Relaxed structures from a DFT study of the aqueous cleavage of the Si-O bond of Si(OH)F2-OSiH3 (a cluster model of SiO2) by F⁻; 3 further explicit waters

They can include metastable forms and fragments. Learned potentials proposed many of the starting structures.

The reactants' complex (3 F, 10 H, 5 O and 2 Si atoms, charge -1, singlet), relaxed in B3LYP-D4 in a continuum of water:
20
pbc="F F F"
O -2.127 -0.891 -0.41
Si -1.723 -0.21 0.966
F -3.067 -0.005 1.817
F -0.834 -1.179 1.888
O -0.97 1.197 0.849
Si 0.024 2.386 1.426
F -0.484 -1.424 -2.13
O 2.193 -0.211 0.211
O 0.967 0.766 -2.139
O 1.108 -2.728 -0.482
H -1.438 -1.113 -1.158
H -0.824 3.503 1.902
H 0.838 1.859 2.544
H 0.89 2.845 0.32
H 1.868 -1.13 0.087
H 1.815 0.257 -0.565
H 0.359 1.509 -2.008
H 0.384 -0.037 -2.188
H 0.493 -2.299 -1.133
H 0.528 -3.096 0.201

The products' complex (3 F, 10 H, 5 O and 2 Si atoms, charge -1, singlet), relaxed in B3LYP-D4 in a continuum of water:
20
pbc="F F F"
O -0.241 -2.733 -0.514
Si -1.264 -1.542 -1.084
F -0.14 -1.104 -2.304
F -2.351 -1.924 -2.261
O 1.091 1.24 -0.346
Si 2.436 0.571 -1.037
F -2.411 -1.987 0.094
O -2.076 0.812 1.937
O -1.228 0.035 -0.534
O 0.504 1.718 2.308
H 0.556 2.67 2.484
H 2.571 -0.867 -0.694
H 2.426 0.716 -2.514
H 3.592 1.317 -0.485
H 0.204 0.79 -0.494
H 0.815 1.612 1.378
H -1.667 0.217 0.334
H -1.175 1.147 2.172
H 0.601 -2.771 -0.99
H -2.242 0.082 2.553

An intermediate (3 F, 10 H, 5 O and 2 Si atoms, charge -1, singlet), relaxed in B3LYP-D4 in a continuum of water:
20
pbc="F F F"
O -1.541 -1.104 -1.069
Si -1.307 0.532 -1.042
F -1.414 0.612 0.658
F -2.586 1.57 -1.132
O 0.236 1.196 -0.966
Si 1.278 1.675 -2.16
F -1.242 0.552 -2.758
O -1.555 -2.47 1.324
O 1.484 0.819 1.503
O 0.665 -1.539 2.629
H 0.464 -1.325 3.553
H 0.7 2.767 -2.979
H 2.485 2.184 -1.464
H 1.673 0.546 -3.033
H -0.751 -2.156 1.812
H -1.402 -3.414 1.168
H 1.002 0.966 0.657
H 2.422 0.822 1.26
H -1.578 -1.549 -0.189
H 0.969 -0.684 2.23

An intermediate (3 F, 10 H, 5 O and 2 Si atoms, charge -1, singlet), relaxed in B3LYP-D4 in a continuum of water:
20
pbc="F F F"
O -1.635 0.072 0.396
Si -0.629 0.936 -1.116
F 0.1 1.774 -2.391
F -2.146 0.88 -1.905
O 0.761 0.858 -0.113
Si 1.337 1.825 1.062
F -1.119 2.407 -0.388
O 1.149 -2.465 -0.421
O -0.241 -0.643 -1.746
O -0.188 -1.654 1.785
H -2.442 -0.372 0.094
H 2.594 1.217 1.575
H 1.666 3.192 0.574
H 0.401 1.962 2.21
H 2.078 -2.192 -0.432
H 0.367 -2.041 1.057
H -0.912 -0.98 -2.354
H -0.693 -2.397 2.149
H -1.114 -0.604 0.928
H 0.665 -1.776 -0.965

An intermediate (3 F, 10 H, 5 O and 2 Si atoms, charge -1, singlet), relaxed in B3LYP-D4 in a continuum of water:
20
pbc="F F F"
O -1.417 -1.42 1.288
Si 0.003 -0.466 1.575
F 0.93 -1.878 1.843
F 1.431 0.44 1.552
O 0.4 -0.78 -0.383
Si -0.665 -1.599 -1.39
F -0.223 -0.258 3.239
O 0.19 2.837 -0.452
O -0.864 0.978 1.124
O 1.83 1.03 -1.587
H -1.316 -2.33 1.598
H -0.78 -3.011 -0.977
H -1.985 -0.941 -1.472
H -0.029 -1.541 -2.731
H -0.505 3.147 -1.052
H 1.304 1.798 -1.234
H -1.804 0.809 0.976
H -0.252 2.156 0.137
H 2.725 1.144 -1.233
H 1.026 -0.113 -0.821

An intermediate (3 F, 10 H, 5 O and 2 Si atoms, charge -1, singlet), relaxed in B3LYP-D4 in a continuum of water:
20
pbc="F F F"
O -0.403 2.942 1.356
Si -0.542 1.384 0.763
F -1.702 1.97 -0.373
F 0.582 0.796 1.907
O 0.46 0.873 -0.491
Si 0.351 1.084 -2.128
F 1.743 -2.898 -1.883
O 1.552 -1.612 0.169
O -1.659 0.271 1.356
O -0.614 -2.251 1.694
H 0.227 3.015 2.086
H 1.584 0.494 -2.703
H -0.822 0.378 -2.697
H 0.292 2.521 -2.487
H 1.288 -0.686 -0.036
H -1.212 -2.89 1.277
H -2.511 0.294 0.897
H 0.801 -1.951 0.725
H -1.065 -1.376 1.601
H 1.65 -2.358 -1.033
